Relaxed structures: KTaO3/La0.5Y0.5ScO3 on LaScO3(001)

Each layer is strained to the substrate's lattice, and an alloy is one ordered cell. In a superlattice, the layers' middles were held while the interfaces relaxed.

A superlattice of the two layers (K11La7O72Sc13Ta11Y6), relaxed in r2SCAN:
120
Lattice="5.733 0 0 0 5.733 0 0 0 47.5755" pbc="T T T"
Ta 5.653 0.007 0.021
Sc 2.901 2.909 -0.001
O 4.115 1.132 0.058
O 4.574 4.094 0.056
O 0.149 0.009 1.948
K 0.01 2.801 2.026
O 2.767 2.884 2.046
K 2.869 5.65 2.046
O 4.304 1.43 3.94
Ta 2.868 2.731 3.946
O 4.336 4.316 3.941
O 1.45 1.422 4.017
O 1.421 4.308 4.018
Ta 0.022 5.61 3.999
O 5.721 0.005 5.954
K 0 2.831 5.967
O 2.886 2.879 5.97
K 2.877 5.696 5.969
Ta 0 0 7.936
O 1.433 1.433 7.936
O 4.3 1.433 7.937
Ta 2.866 2.866 7.936
O 1.433 4.3 7.936
O 4.3 4.3 7.937
O 0 0 9.921
K 2.867 0 9.921
K 0 2.866 9.921
O 2.866 2.866 9.921
Ta 0 0 11.905
O 1.433 1.433 11.905
O 4.3 1.433 11.904
Ta 2.866 2.866 11.905
O 1.433 4.3 11.905
O 4.3 4.3 11.904
O 0 0 13.889
K 2.866 0 13.889
K 0 2.867 13.889
O 2.867 2.867 13.889
O 1.418 1.415 15.848
O 1.441 4.28 15.849
Ta 0.002 0.115 15.866
O 4.313 1.414 15.888
Ta 2.858 2.981 15.864
O 4.282 4.279 15.89
K 2.852 0.069 17.811
O 2.787 2.831 17.843
K 0.006 2.928 17.827
O 0.065 5.702 17.845
O 4.295 1.411 19.72
O 4.283 4.312 19.718
Ta 5.701 0.116 19.836
Ta 2.894 3.009 19.83
O 1.449 1.386 19.979
O 1.493 4.344 19.975
O 3.117 2.76 21.712
O 5.405 5.675 21.736
La 2.852 0.239 21.944
K 0.031 2.95 21.896
O 1.424 1.49 23.479
O 1.875 4.609 23.506
Sc 2.866 2.843 23.877
Sc 0.104 5.662 23.863
O 4.168 1.178 24.144
O 4.628 3.992 24.37
O 0.584 0.298 25.834
Y 5.659 2.552 25.833
O 2.149 3.04 25.819
La 2.945 5.495 25.751
O 4.051 1.175 27.321
O 4.628 3.969 27.301
Sc 2.875 2.88 27.783
Sc 0.012 5.723 27.786
O 1.715 4.577 28.224
O 1.125 1.76 28.281
Y 0.075 3.161 29.746
La 2.825 0.274 29.755
O 3.596 2.681 29.759
O 5.15 5.395 29.763
O 1.114 1.764 31.226
O 1.716 4.587 31.31
Sc 0 0 31.729
Sc 2.866 2.866 31.729
O 4.017 1.146 32.149
O 4.619 3.969 32.232
O 0.576 0.341 33.71
Y 5.662 2.575 33.71
O 2.144 3.044 33.71
La 2.909 5.462 33.71
O 4.619 3.969 35.188
O 4.017 1.146 35.271
Sc 0 0 35.691
Sc 2.866 2.866 35.691
O 1.716 4.587 36.11
O 1.114 1.764 36.194
La 2.824 0.271 37.672
O 3.589 2.689 37.672
Y 0.071 3.158 37.672
O 5.157 5.392 37.672
O 1.114 1.767 39.141
O 1.709 4.591 39.233
Sc 5.729 0.012 39.643
Sc 2.86 2.87 39.645
O 4.019 1.162 40.075
O 4.604 3.987 40.171
O 0.573 0.363 41.62
Y 5.646 2.589 41.633
O 2.128 3.046 41.618
La 2.901 5.464 41.626
O 3.993 1.142 43.2
O 4.632 3.964 43.155
Sc 0.008 0.018 43.578
Sc 2.823 2.865 43.597
O 1.739 4.633 43.967
O 1.078 1.793 44.12
La 2.814 0.243 45.583
O 3.489 2.717 45.552
Y 5.71 3.162 45.6
O 5.245 5.476 45.568
O 1.156 1.54 47.104
O 1.509 4.459 47.118
